Relaxed crystal structures

LaScSb2 (R-3m), relaxed in r2SCAN:
{"group": "R-3m", "cell": {"a": 4.414, "c": 21.436}, "sites": [["Sc", "3a", 0, 0, 0], ["La", "3b", 0, 0, 0.5], ["Sb", "6c", 0, 0, 0.2595]]}

La2Sc2Sb3Te (R-3m), relaxed in r2SCAN:
{"group": "R-3m", "cell": {"a": 4.403, "c": 42.816}, "sites": [["Te", "3a", 0, 0, 0], ["La", "6c", 0, 0, 0.382], ["Sb", "6c", 0, 0, 0.7595], ["Sc", "6c", 0, 0, 0.1299], ["Sb", "3b", 0, 0, 0.5]]}

LaThSc2Sb4 (R-3m), relaxed in r2SCAN:
{"group": "R-3m", "cell": {"a": 4.387, "c": 42.478}, "sites": [["Th", "3a", 0, 0, 0], ["Sb", "6c", 0, 0, 0.3784], ["Sc", "6c", 0, 0, 0.7498], ["Sb", "6c", 0, 0, 0.1196], ["La", "3b", 0, 0, 0.5]]}

La3Sc3Sb5Te (P3m1), relaxed in r2SCAN:
{"group": "P3m1", "cell": {"a": 4.404, "c": 21.448}, "sites": [["Te", "1a", 0, 0, 0], ["La", "1b", "1/3", "2/3", 0.0967], ["Sb", "1c", "2/3", "1/3", 0.1852], ["Sc", "1a", 0, 0, 0.26], ["Sb", "1b", "1/3", "2/3", 0.3321], ["La", "1c", "2/3", "1/3", 0.4255], ["Sb", "1a", 0, 0, 0.5181], ["Sc", "1b", "1/3", "2/3", 0.5913], ["Sb", "1c", "2/3", "1/3", 0.6667], ["Sc", "1a", 0, 0, 0.7399], ["Sb", "1b", "1/3", "2/3", 0.8147], ["La", "1c", "2/3", "1/3", 0.9033]]}

LaThSc2Bi2Sb2 (R-3m), relaxed in r2SCAN:
{"group": "R-3m", "cell": {"a": 4.428, "c": 43.009}, "sites": [["Th", "3a", 0, 0, 0], ["Bi", "6c", 0, 0, 0.3792], ["Sc", "6c", 0, 0, 0.7521], ["Sb", "6c", 0, 0, 0.1204], ["La", "3b", 0, 0, 0.5]]}

La2ThSc3Bi4Sb2 (C2/m), relaxed in r2SCAN:
{"group": "C2/m", "cell": {"a": 7.712, "b": 13.368, "c": 7.624, "beta": 109.68}, "sites": [["La", "4g", 0, 0.1639, 0], ["Th", "2b", 0, 0.5, 0], ["Sc", "2c", 0, 0, 0.5], ["Sc", "4h", 0, 0.6628, 0.5], ["Sb", "4i", 0.2627, 0, 0.2742], ["Bi", "8j", 0.257, 0.3342, 0.2767]]}

Sc4Pt4Sb3Te (P-43m), relaxed in r2SCAN:
{"group": "P-43m", "cell": {"a": 6.38}, "sites": [["Te", "1a", 0, 0, 0], ["Sb", "3c", 0, 0.5, 0.5], ["Sc", "1b", 0.5, 0.5, 0.5], ["Sc", "3d", 0.5, 0, 0], ["Pt", "4e", 0.2554, 0.2554, 0.2554]]}

Ac2ThSc3Bi4Sb2 (C2/m), relaxed in r2SCAN:
{"group": "C2/m", "cell": {"a": 7.822, "b": 13.538, "c": 7.723, "beta": 109.76}, "sites": [["Ac", "4g", 0, 0.1638, 0], ["Th", "2b", 0, 0.5, 0], ["Sc", "2c", 0, 0, 0.5], ["Sc", "4h", 0, 0.6638, 0.5], ["Sb", "4i", 0.2711, 0, 0.2798], ["Bi", "8j", 0.2562, 0.3372, 0.2827]]}
